Relaxed surfaces of PtO2 (P-3m1)

Miller indices refer to the conventional cell with roughly a = 3.1 Å, c = 4.5 Å. A slab's termination, or an adsorbate's site, needn't be the most stable one. Unless it was free, the lattice is the bulk crystal's, which may come from another functional.

A (0001) slab (8 O and 4 Pt atoms), relaxed in r2SCAN:
12
Lattice="3.124 0 0 -1.562 2.7054 0 0 0 28.8745" pbc="T T F"
O 1.562 0.902 7.107
Pt 0 0 8.043
O 0 1.804 8.975
O 1.562 0.902 11.373
Pt 0 0 12.306
O 0 1.804 13.238
O 1.562 0.902 15.636
Pt 0 0 16.569
O 0 1.804 17.502
O 1.562 0.902 19.9
Pt 0 0 20.832
O 0 1.804 21.768
